Relaxed structures from a DFT study of EtCpH adsorbed on Si-terminated CoSi2(111)

They can include metastable forms and reference structures, such as a clean host or a free molecule. Learned potentials proposed many of the starting structures, and made any amorphous part.

A slab (C7Co36H10Si72), relaxed in rev-vdW-DF2 with the first 54 atoms held:
125
Lattice="11.3475 0 0 -5.6737 9.8272 0 0 0 30" pbc="T T F"
Si 0 2.184 6
Si 3.783 2.184 6
Si 7.565 2.184 6
Si -1.891 5.46 6
Si 1.891 5.46 6
Si 5.674 5.46 6
Si -3.782 8.735 6
Si 0 8.735 6
Si 3.783 8.735 6
Co 1.891 1.092 6.772
Co 5.674 1.092 6.772
Co 9.456 1.092 6.772
Co 0 4.368 6.772
Co 3.783 4.368 6.772
Co 7.565 4.368 6.772
Co -1.891 7.643 6.772
Co 1.891 7.643 6.772
Co 5.674 7.643 6.772
Si 0 0 7.544
Si 3.783 0 7.544
Si 7.565 0 7.544
Si -1.891 3.276 7.544
Si 1.891 3.276 7.544
Si 5.674 3.276 7.544
Si -3.783 6.552 7.544
Si 0 6.552 7.544
Si 3.783 6.552 7.544
Si 1.891 1.092 9.088
Si 5.674 1.092 9.088
Si 9.456 1.092 9.088
Si 0 4.368 9.088
Si 3.783 4.368 9.088
Si 7.565 4.368 9.088
Si -1.891 7.643 9.088
Si 1.891 7.643 9.088
Si 5.674 7.643 9.088
Co 0 0 9.861
Co 3.783 0 9.861
Co 7.565 0 9.861
Co -1.891 3.276 9.861
Co 1.891 3.276 9.861
Co 5.674 3.276 9.861
Co -3.783 6.552 9.861
Co 0 6.552 9.861
Co 3.783 6.552 9.861
Si 0 2.184 10.633
Si 3.783 2.184 10.633
Si 7.565 2.184 10.633
Si -1.891 5.46 10.633
Si 1.891 5.46 10.633
Si 5.674 5.46 10.633
Si -3.782 8.735 10.633
Si 0 8.735 10.633
Si 3.783 8.735 10.633
Si 7.605 0.006 12.194
Si -1.879 3.264 12.182
Si 1.907 3.262 12.182
Si 5.703 3.263 12.195
Si -3.761 6.523 12.183
Si -0.004 6.518 12.194
Si 3.831 6.537 12.194
Si -5.649 9.808 12.187
Si -1.865 9.803 12.181
Co 0.014 2.167 12.933
Co 3.792 2.161 12.914
Co 1.918 5.455 12.915
Co -3.761 8.714 12.937
Co 0.037 8.719 12.914
Co 3.816 8.726 12.934
Co 7.587 2.19 12.973
Co -1.905 5.425 13.023
Co 5.711 5.436 12.974
Si 1.896 1.073 13.688
Si 5.689 1.08 13.681
Si 9.474 1.089 13.718
Si 0.023 4.354 13.661
Si 3.8 4.354 13.681
Si -1.868 7.636 13.662
Si 1.923 7.638 13.687
Si 5.699 7.63 13.718
Si 7.563 4.347 13.83
Si 3.751 2.149 15.191
Si 0.028 2.172 15.245
Si 1.919 5.474 15.216
Si 0.045 8.722 15.214
Si 3.831 8.746 15.247
Si 7.598 2.19 15.301
Si 5.708 5.46 15.302
Si -3.765 8.736 15.252
Si -1.97 5.398 15.377
Co 0.037 4.38 15.923
Co -1.848 7.648 15.924
Co 1.897 1.082 16.004
Co 5.685 1.054 15.974
Co 9.483 1.115 16.025
Co 3.768 4.37 15.974
Co 5.718 7.632 16.025
Co 1.942 7.657 15.996
Co 7.451 4.287 16.292
Si 5.503 3.163 16.565
Si 1.893 3.279 16.644
Si 0.045 6.566 16.579
Si -1.877 9.819 16.629
Si 7.588 0 16.67
Si 3.8 6.554 16.672
Si -5.666 9.821 16.691
Si -1.76 3.288 16.808
Si -3.699 6.641 16.821
C 7.688 3.607 18.372
C 6.979 4.815 18.36
H 7.234 2.619 18.484
H 5.894 4.898 18.48
H -1.254 5.849 18.546
C -2.198 3.831 18.622
C 7.862 5.998 18.657
C -2.119 5.333 19
H -3.227 8.824 19.034
H -1.752 3.159 19.369
H 6.28 7.206 19.487
C 7.318 6.93 19.741
C -3.2 8.196 19.938
H -1.976 5.407 20.093
H -2.144 7.964 20.149
H 7.27 6.356 20.689
H -3.589 8.796 20.773

A slab (C7Co36H10Si72), relaxed in rev-vdW-DF2 with the first 54 atoms held:
125
Lattice="11.3475 0 0 -5.6737 9.8272 0 0 0 30" pbc="T T F"
Si 0 2.184 6
Si 3.783 2.184 6
Si 7.565 2.184 6
Si -1.891 5.46 6
Si 1.891 5.46 6
Si 5.674 5.46 6
Si -3.782 8.735 6
Si 0 8.735 6
Si 3.783 8.735 6
Co 1.891 1.092 6.772
Co 5.674 1.092 6.772
Co 9.456 1.092 6.772
Co 0 4.368 6.772
Co 3.783 4.368 6.772
Co 7.565 4.368 6.772
Co -1.891 7.643 6.772
Co 1.891 7.643 6.772
Co 5.674 7.643 6.772
Si 0 0 7.544
Si 3.783 0 7.544
Si 7.565 0 7.544
Si -1.891 3.276 7.544
Si 1.891 3.276 7.544
Si 5.674 3.276 7.544
Si -3.783 6.552 7.544
Si 0 6.552 7.544
Si 3.783 6.552 7.544
Si 1.891 1.092 9.088
Si 5.674 1.092 9.088
Si 9.456 1.092 9.088
Si 0 4.368 9.088
Si 3.783 4.368 9.088
Si 7.565 4.368 9.088
Si -1.891 7.643 9.088
Si 1.891 7.643 9.088
Si 5.674 7.643 9.088
Co 0 0 9.861
Co 3.783 0 9.861
Co 7.565 0 9.861
Co -1.891 3.276 9.861
Co 1.891 3.276 9.861
Co 5.674 3.276 9.861
Co -3.783 6.552 9.861
Co 0 6.552 9.861
Co 3.783 6.552 9.861
Si 0 2.184 10.633
Si 3.783 2.184 10.633
Si 7.565 2.184 10.633
Si -1.891 5.46 10.633
Si 1.891 5.46 10.633
Si 5.674 5.46 10.633
Si -3.782 8.735 10.633
Si 0 8.735 10.633
Si 3.783 8.735 10.633
Si -1.866 3.259 12.183
Si 1.912 3.264 12.196
Si 5.703 3.263 12.196
Si -3.763 6.527 12.174
Si 0.023 6.526 12.176
Si 3.806 6.521 12.202
Si -5.658 9.811 12.188
Si -1.866 9.81 12.181
Si 1.928 9.812 12.189
Co 0.017 2.172 12.94
Co 3.803 2.166 12.938
Co 7.593 2.172 12.942
Co -1.873 5.431 12.945
Co -3.773 8.722 12.933
Co 0.038 8.723 12.931
Co 3.805 8.709 12.936
Co 1.905 5.442 12.967
Co 5.701 5.442 12.969
Si -1.873 7.629 13.615
Si 1.907 1.08 13.698
Si 5.69 1.082 13.7
Si 9.474 1.071 13.706
Si 0.015 4.354 13.736
Si 3.799 4.358 13.719
Si 7.581 4.354 13.741
Si 1.907 7.625 13.721
Si 5.693 7.625 13.719
Si 0.033 2.138 15.232
Si 7.56 2.142 15.236
Si 3.799 2.173 15.246
Si -1.877 5.475 15.227
Si -3.79 8.744 15.248
Si 0.04 8.749 15.244
Si 3.796 8.702 15.249
Si 1.859 5.428 15.305
Si 5.74 5.428 15.307
Co -1.874 7.685 15.854
Co 1.898 1.086 16.014
Co 5.693 1.089 16.02
Co 9.466 1.07 16.012
Co 3.798 4.369 16.022
Co 1.885 7.616 16.031
Co 5.707 7.614 16.029
Co -0.013 4.305 16.079
Co 7.609 4.308 16.089
Si 9.47 3.221 16.573
Si -1.883 9.82 16.645
Si 1.933 3.249 16.671
Si 5.653 3.252 16.672
Si -3.694 6.587 16.746
Si -0.058 6.586 16.729
Si 3.788 6.56 16.682
Si 1.907 9.797 16.694
Si 5.673 9.803 16.684
C -1.123 4.337 18.078
C 8.629 4.381 18.07
C -0.655 5.781 18.405
C -3.138 5.826 18.479
H -0.738 3.606 18.805
H 8.208 3.635 18.763
H 6.145 5.357 18.953
H -1.841 7.539 19.033
H 0.227 5.738 19.066
C -1.862 6.439 19.096
H 6.405 7.884 19.169
C 7.022 5.812 19.451
C 6.647 7.191 19.991
H -1.845 6.165 20.171
H 7.28 5.142 20.295
H 5.761 7.126 20.639
H -3.883 7.631 20.581

A slab (C7Co36H10Si72), relaxed in rev-vdW-DF2 with the first 54 atoms held:
125
Lattice="11.3475 0 0 -5.6737 9.8272 0 0 0 30" pbc="T T F"
Si 0 2.184 6
Si 3.783 2.184 6
Si 7.565 2.184 6
Si -1.891 5.46 6
Si 1.891 5.46 6
Si 5.674 5.46 6
Si -3.782 8.735 6
Si 0 8.735 6
Si 3.783 8.735 6
Co 1.891 1.092 6.772
Co 5.674 1.092 6.772
Co 9.456 1.092 6.772
Co 0 4.368 6.772
Co 3.783 4.368 6.772
Co 7.565 4.368 6.772
Co -1.891 7.643 6.772
Co 1.891 7.643 6.772
Co 5.674 7.643 6.772
Si 0 0 7.544
Si 3.783 0 7.544
Si 7.565 0 7.544
Si -1.891 3.276 7.544
Si 1.891 3.276 7.544
Si 5.674 3.276 7.544
Si -3.783 6.552 7.544
Si 0 6.552 7.544
Si 3.783 6.552 7.544
Si 1.891 1.092 9.088
Si 5.674 1.092 9.088
Si 9.456 1.092 9.088
Si 0 4.368 9.088
Si 3.783 4.368 9.088
Si 7.565 4.368 9.088
Si -1.891 7.643 9.088
Si 1.891 7.643 9.088
Si 5.674 7.643 9.088
Co 0 0 9.861
Co 3.783 0 9.861
Co 7.565 0 9.861
Co -1.891 3.276 9.861
Co 1.891 3.276 9.861
Co 5.674 3.276 9.861
Co -3.783 6.552 9.861
Co 0 6.552 9.861
Co 3.783 6.552 9.861
Si 0 2.184 10.633
Si 3.783 2.184 10.633
Si 7.565 2.184 10.633
Si -1.891 5.46 10.633
Si 1.891 5.46 10.633
Si 5.674 5.46 10.633
Si -3.782 8.735 10.633
Si 0 8.735 10.633
Si 3.783 8.735 10.633
Si -1.851 3.283 12.194
Si 1.916 3.256 12.186
Si 5.7 3.252 12.181
Si -3.754 6.537 12.195
Si 0.013 6.539 12.182
Si 3.799 6.537 12.183
Si -5.626 9.813 12.193
Si -1.87 9.799 12.183
Si 1.888 9.794 12.194
Co 0.033 2.174 12.933
Co 3.804 2.164 12.936
Co 7.603 2.168 12.913
Co 1.906 5.441 12.933
Co 5.683 5.435 12.917
Co 3.81 8.729 12.915
Co -1.869 5.466 12.975
Co -3.746 8.711 12.972
Co -0.013 8.7 13.021
Si 1.917 1.078 13.713
Si 5.697 1.084 13.661
Si 9.488 1.086 13.686
Si 3.787 4.348 13.691
Si 0.018 4.364 13.718
Si 7.581 4.355 13.684
Si 1.914 7.629 13.659
Si 5.691 7.629 13.683
Si -1.893 7.622 13.83
Si 0.048 2.194 15.246
Si 3.802 2.186 15.249
Si 7.612 2.173 15.214
Si 1.919 5.446 15.246
Si 5.643 5.422 15.197
Si 3.813 8.748 15.216
Si -1.86 5.468 15.305
Si -3.751 8.735 15.299
Si -0.076 8.674 15.372
Co 5.721 1.1 15.922
Co 1.929 7.654 15.921
Co 1.938 1.079 16.017
Co 9.508 1.105 15.994
Co 7.574 4.328 15.978
Co 0.026 4.391 16.025
Co 3.789 4.356 16.009
Co 5.661 7.645 15.978
Co -2.007 7.569 16.292
Si 7.613 0.013 16.573
Si 5.685 3.261 16.647
Si 7.397 6.437 16.571
Si 3.784 6.555 16.645
Si 0.02 0.004 16.671
Si -1.868 3.275 16.671
Si 1.897 3.267 16.688
Si 3.874 0.087 16.803
Si 0.128 6.563 16.808
C -1.78 6.913 18.377
C -2.474 8.13 18.369
H -2.244 5.931 18.501
H -3.559 8.224 18.474
H 0.646 9.127 18.495
C -0.313 7.119 18.619
C -1.57 9.303 18.646
C -0.21 8.623 18.977
H 2.702 0.981 19.297
H 0.125 6.447 19.372
C 3.605 0.482 19.689
H 4.368 1.274 19.791
H -0.033 8.709 20.062
H -3.17 8.928 20.975
C -2.388 9.698 21.056
H -1.508 9.231 21.522
H 2.921 0.645 21.746

A slab (C7Co36H10Si72), relaxed in rev-vdW-DF2 with the first 54 atoms held:
125
Lattice="11.3475 0 0 -5.6737 9.8272 0 0 0 30" pbc="T T F"
Si 0 2.184 6
Si 3.783 2.184 6
Si 7.565 2.184 6
Si -1.891 5.46 6
Si 1.891 5.46 6
Si 5.674 5.46 6
Si -3.782 8.735 6
Si 0 8.735 6
Si 3.783 8.735 6
Co 1.891 1.092 6.772
Co 5.674 1.092 6.772
Co 9.456 1.092 6.772
Co 0 4.368 6.772
Co 3.783 4.368 6.772
Co 7.565 4.368 6.772
Co -1.891 7.643 6.772
Co 1.891 7.643 6.772
Co 5.674 7.643 6.772
Si 0 0 7.544
Si 3.783 0 7.544
Si 7.565 0 7.544
Si -1.891 3.276 7.544
Si 1.891 3.276 7.544
Si 5.674 3.276 7.544
Si -3.783 6.552 7.544
Si 0 6.552 7.544
Si 3.783 6.552 7.544
Si 1.891 1.092 9.088
Si 5.674 1.092 9.088
Si 9.456 1.092 9.088
Si 0 4.368 9.088
Si 3.783 4.368 9.088
Si 7.565 4.368 9.088
Si -1.891 7.643 9.088
Si 1.891 7.643 9.088
Si 5.674 7.643 9.088
Co 0 0 9.861
Co 3.783 0 9.861
Co 7.565 0 9.861
Co -1.891 3.276 9.861
Co 1.891 3.276 9.861
Co 5.674 3.276 9.861
Co -3.783 6.552 9.861
Co 0 6.552 9.861
Co 3.783 6.552 9.861
Si 0 2.184 10.633
Si 3.783 2.184 10.633
Si 7.565 2.184 10.633
Si -1.891 5.46 10.633
Si 1.891 5.46 10.633
Si 5.674 5.46 10.633
Si -3.782 8.735 10.633
Si 0 8.735 10.633
Si 3.783 8.735 10.633
Si -1.854 3.25 12.19
Si 1.925 3.253 12.193
Si 5.7 3.254 12.194
Si -3.749 6.546 12.197
Si 0.029 6.535 12.19
Si 3.817 6.532 12.19
Si -5.637 9.811 12.191
Si -1.866 9.817 12.18
Si 1.923 9.811 12.188
Co 0.032 2.167 12.946
Co 7.598 2.167 12.931
Co -1.861 5.434 12.928
Co 1.919 5.445 12.932
Co 5.705 5.445 12.935
Co 0.029 8.723 12.935
Co 3.81 8.717 12.932
Co 3.807 2.169 12.96
Co -3.754 8.731 12.968
Si 1.915 1.084 13.746
Si 5.696 1.077 13.694
Si 9.483 1.073 13.704
Si 0.027 4.354 13.712
Si 3.807 4.357 13.709
Si 7.588 4.353 13.702
Si -1.865 7.631 13.678
Si 1.915 7.631 13.701
Si 5.7 7.635 13.712
Si 7.592 2.163 15.242
Si -1.864 5.429 15.237
Si 5.697 5.448 15.248
Si 1.912 5.475 15.232
Si 3.793 8.713 15.241
Si 0.017 2.172 15.258
Si 3.8 2.153 15.287
Si 0.036 8.714 15.252
Si -3.741 8.782 15.309
Co 5.696 1.074 15.985
Co 9.484 1.076 16.009
Co 7.586 4.344 16.007
Co 0.02 4.352 16.026
Co 3.805 4.367 16.012
Co -1.861 7.611 15.952
Co 1.917 7.631 16.014
Co 5.703 7.636 16.015
Co 1.886 1.15 16.126
Si 1.915 3.343 16.639
Si -3.757 6.526 16.634
Si -1.885 3.266 16.691
Si 5.691 3.262 16.666
Si 0.011 6.544 16.678
Si 3.808 6.551 16.692
Si 1.907 9.822 16.681
Si 5.652 9.784 16.679
Si -1.829 9.762 16.758
C 2.122 1.349 18.225
C 3.204 0.283 18.547
H 2.409 2.333 18.648
H -3.19 8.007 18.731
C 0.862 0.837 18.83
H -0.04 1.451 18.896
H 4.022 0.695 19.157
H 3.87 9.414 19.165
C -3.224 8.973 19.277
C -4.648 9.441 19.419
H 5.628 7.628 19.498
C 5.671 8.58 20.066
C 4.274 9.185 20.163
H -2.785 8.76 20.268
H 3.58 8.484 20.649
H 9.952 0.291 20.747
H 6.044 8.294 21.067

A slab (C7Co36H10Si72), relaxed in rev-vdW-DF2 with the first 54 atoms held:
125
Lattice="11.3475 0 0 -5.6737 9.8272 0 0 0 30" pbc="T T F"
Si 0 2.184 6
Si 3.783 2.184 6
Si 7.565 2.184 6
Si -1.891 5.46 6
Si 1.891 5.46 6
Si 5.674 5.46 6
Si -3.782 8.735 6
Si 0 8.735 6
Si 3.783 8.735 6
Co 1.891 1.092 6.772
Co 5.674 1.092 6.772
Co 9.456 1.092 6.772
Co 0 4.368 6.772
Co 3.783 4.368 6.772
Co 7.565 4.368 6.772
Co -1.891 7.643 6.772
Co 1.891 7.643 6.772
Co 5.674 7.643 6.772
Si 0 0 7.544
Si 3.783 0 7.544
Si 7.565 0 7.544
Si -1.891 3.276 7.544
Si 1.891 3.276 7.544
Si 5.674 3.276 7.544
Si -3.783 6.552 7.544
Si 0 6.552 7.544
Si 3.783 6.552 7.544
Si 1.891 1.092 9.088
Si 5.674 1.092 9.088
Si 9.456 1.092 9.088
Si 0 4.368 9.088
Si 3.783 4.368 9.088
Si 7.565 4.368 9.088
Si -1.891 7.643 9.088
Si 1.891 7.643 9.088
Si 5.674 7.643 9.088
Co 0 0 9.861
Co 3.783 0 9.861
Co 7.565 0 9.861
Co -1.891 3.276 9.861
Co 1.891 3.276 9.861
Co 5.674 3.276 9.861
Co -3.783 6.552 9.861
Co 0 6.552 9.861
Co 3.783 6.552 9.861
Si 0 2.184 10.633
Si 3.783 2.184 10.633
Si 7.565 2.184 10.633
Si -1.891 5.46 10.633
Si 1.891 5.46 10.633
Si 5.674 5.46 10.633
Si -3.782 8.735 10.633
Si 0 8.735 10.633
Si 3.783 8.735 10.633
Si -1.878 3.254 12.17
Si 1.925 3.254 12.183
Si 5.705 3.259 12.195
Si -3.76 6.538 12.189
Si 0.024 6.549 12.171
Si 3.815 6.545 12.189
Si -5.653 9.804 12.189
Si -1.862 9.807 12.194
Si 1.918 9.812 12.197
Co 0.018 2.154 12.94
Co 3.809 2.166 12.946
Co -1.878 5.45 12.948
Co 5.696 5.449 12.936
Co 1.927 5.457 12.937
Co -3.765 8.723 12.935
Co 3.805 8.724 12.941
Co 7.589 2.168 12.966
Co 0.024 8.721 12.964
Si 0.021 4.356 13.545
Si 1.909 1.078 13.698
Si 5.696 1.08 13.717
Si 9.472 1.079 13.722
Si 3.805 4.357 13.694
Si 7.582 4.359 13.699
Si -1.877 7.633 13.692
Si 1.911 7.637 13.712
Si 5.689 7.634 13.711
Si 5.699 5.448 15.246
Si -3.769 8.727 15.245
Si -0.004 2.135 15.268
Si 3.818 2.159 15.256
Si 7.598 2.168 15.301
Si -1.88 5.454 15.295
Si 1.93 5.486 15.266
Si 0.024 8.717 15.299
Si 3.795 8.732 15.255
Co 0.034 4.347 15.74
Co 1.906 1.074 16.006
Co 5.693 1.08 16.026
Co 9.472 1.087 16.038
Co 7.592 4.345 15.992
Co 3.807 4.364 15.998
Co -1.876 7.644 15.978
Co 1.907 7.636 16.021
Co 5.681 7.637 16.018
Si 1.9 3.272 16.529
Si -3.782 6.551 16.632
Si 5.681 3.283 16.653
Si 3.795 6.551 16.685
Si -5.666 9.813 16.694
Si -1.89 9.813 16.678
Si 1.912 9.812 16.698
Si -1.795 3.306 16.814
Si -0.001 6.486 16.756
H -2.335 5.652 18.476
H 7.421 2.508 18.742
C -1.247 3.709 18.735
C -0.123 5.906 18.663
C 0.237 3.602 18.938
C 0.848 4.815 18.957
C -1.467 5.221 18.997
H 0.732 2.643 19.112
H 1.917 4.98 19.104
H 0.056 6.833 19.232
H 9.658 1.733 19.494
C 9.356 2.773 19.707
C 7.835 2.873 19.694
H 7.489 3.909 19.833
H -1.653 5.348 20.081
H 7.401 2.26 20.498
H -1.617 3.007 20.722
